Relaxed surfaces of Cu2ZnGeTe2S2 (P1)

Miller indices refer to the conventional cell with roughly a = 5.7 Å, b = 5.7 Å, c = 6.9 Å, alpha = 65.9°, beta = 65.9°, gamma = 90.0°. A slab's termination, or an adsorbate's site, needn't be the most stable one. Unless it was free, the lattice is the bulk crystal's, which may come from another functional.

A (100) slab (6 Cu, 3 Ge, 6 S, 6 Te and 3 Zn atoms), relaxed in r2SCAN with the first 10 atoms held:
24
Lattice="5.6649 0 0 2.7321 6.2948 0 0 0 28.6212" pbc="T T F"
Cu 5.648 2.443 11.385
Te 7.068 4.471 12.183
Zn 2.617 0.049 12.881
Te 4.313 1.922 13.552
Ge 2.812 3.918 14.304
S 4.182 5.704 14.817
Cu 6.014 1.327 15.398
S 1.414 3.249 16.009
Cu 5.646 4.997 16.438
Te 4.334 0.731 17.236
Te 1.51 1.929 7.104
Te 7.088 5.722 8.338
Zn 5.767 3.537 8.47
Ge 2.82 1.318 9.192
S 4.082 3.142 9.909
Cu 2.992 5.144 10.27
S 1.427 0.694 10.95
Zn 2.608 2.6 17.917
Te 4.314 4.466 18.646
Ge 5.703 0.165 19.371
S 1.385 2.004 19.897
Cu 6.264 4.121 20.204
Cu 2.986 0.82 20.711
S 7.331 5.807 21.229

A (010) slab (6 Cu, 3 Ge, 6 S, 6 Te and 3 Zn atoms), relaxed in r2SCAN with the first 10 atoms held:
24
Lattice="5.662 0 0 2.8228 6.2473 0 0 0 28.9727" pbc="T T F"
Te 4.273 5.657 11.655
Cu 2.574 3.776 12.224
Te 4.2 1.851 12.867
Cu 5.652 6.139 13.782
S 7.064 4.378 14.11
Ge 5.843 2.538 14.769
S 1.444 0.713 15.406
Zn 2.828 5.151 15.822
Te 4.271 3.178 16.749
Cu 2.572 1.298 17.318
Te 4.589 4.226 7.462
Cu 2.863 5.796 8.089
Cu 3.141 2.735 8.929
S 4.15 0.676 9.033
Ge 5.794 4.987 9.655
S 1.457 3.201 10.296
Zn 5.666 1.388 10.758
Te 7.026 5.624 17.956
Cu 5.613 3.696 18.937
S 1.362 1.901 19.153
Ge 0.158 0.041 19.924
Zn 3.172 2.457 20.482
S 4.225 4.494 20.528
Te 4.457 0.778 21.925

A (101) slab (12 Cu, 6 Ge, 12 S, 12 Te and 6 Zn atoms), relaxed in r2SCAN with the first 20 atoms held:
48
Lattice="6.8554 0 0 2.3369 10.3899 0 0 0 29.4386" pbc="T T F"
S 3.285 0.064 11.792
S 7.881 5.259 11.792
Cu 6.884 3.229 12.19
Cu 4.625 8.424 12.19
Te 4.471 3.636 13.06
Te 2.211 8.831 13.06
Cu 3.464 1.342 13.681
Cu 8.06 6.537 13.681
Te 1.113 2.153 14.294
Te 5.71 7.348 14.294
Ge 6.666 0.049 15.112
Ge 4.407 5.244 15.112
S 4.486 0.626 15.588
S 2.227 5.821 15.588
Zn 0.935 3.949 16.215
Zn 5.532 9.144 16.215
S 5.55 4.247 16.852
S 3.29 9.442 16.852
Cu 4.553 2.217 17.249
Cu 2.293 7.412 17.249
Te 4.129 10.251 7.735
Te 6.659 4.783 7.867
Cu 6.186 9.111 8.186
Te 3.365 3.226 9.078
Cu 3.923 8.176 9.107
Te 8.165 8.227 9.24
Cu 5.819 2.931 9.322
Ge 2.141 1.141 10.019
Ge 6.758 6.139 9.969
S 4.624 6.78 10.638
S 6.825 1.563 10.672
Zn 3.231 4.894 11.067
Zn 7.813 10.083 11.102
Te 2.135 2.607 18.098
Te 6.73 7.766 18.104
Cu 1.184 0.307 18.782
Cu 5.758 5.456 18.808
Te 5.652 1.087 19.323
Te 3.381 6.306 19.362
Ge 1.977 4.23 20.125
Ge 6.746 9.327 20.18
S 4.535 9.838 20.667
Zn 5.213 3.13 20.799
S 6.748 4.805 20.763
Zn 2.845 8.244 20.941
Cu 2.539 1.403 21.446
S 3.185 3.39 21.896
S 7.781 8.642 21.993

A (011) slab (6 Cu, 3 Ge, 6 S, 6 Te and 3 Zn atoms), relaxed in r2SCAN with the first 8 atoms held:
24
Lattice="5.662 0 0 2.8209 6.3368 0 0 0 28.4482" pbc="T T F"
Cu 5.668 1.556 12.152
S 4.283 3.351 12.457
Cu 5.411 5.235 13.125
S 1.418 0.773 13.762
Zn 2.845 2.609 14.159
Te 7.038 4.607 15.055
Ge 0.198 0.208 15.633
Te 4.287 2.181 16.296
S 4.127 0.706 7.209
Cu 2.79 5.723 7.915
Cu 4.969 2.392 8.338
S 4.28 4.489 8.843
Zn 2.972 0.063 9.035
Te 1.344 2.002 9.948
Ge 2.955 3.931 10.643
Te 7.068 5.921 11.317
Cu 5.736 4.135 17.253
S 4.271 5.989 17.482
Cu 2.648 1.445 18.145
S 1.749 3.5 18.701
Zn 2.863 5.509 19.343
Ge 5.397 3.115 19.597
Te 3.923 0.848 20.295
Te 4.778 5.074 21.188
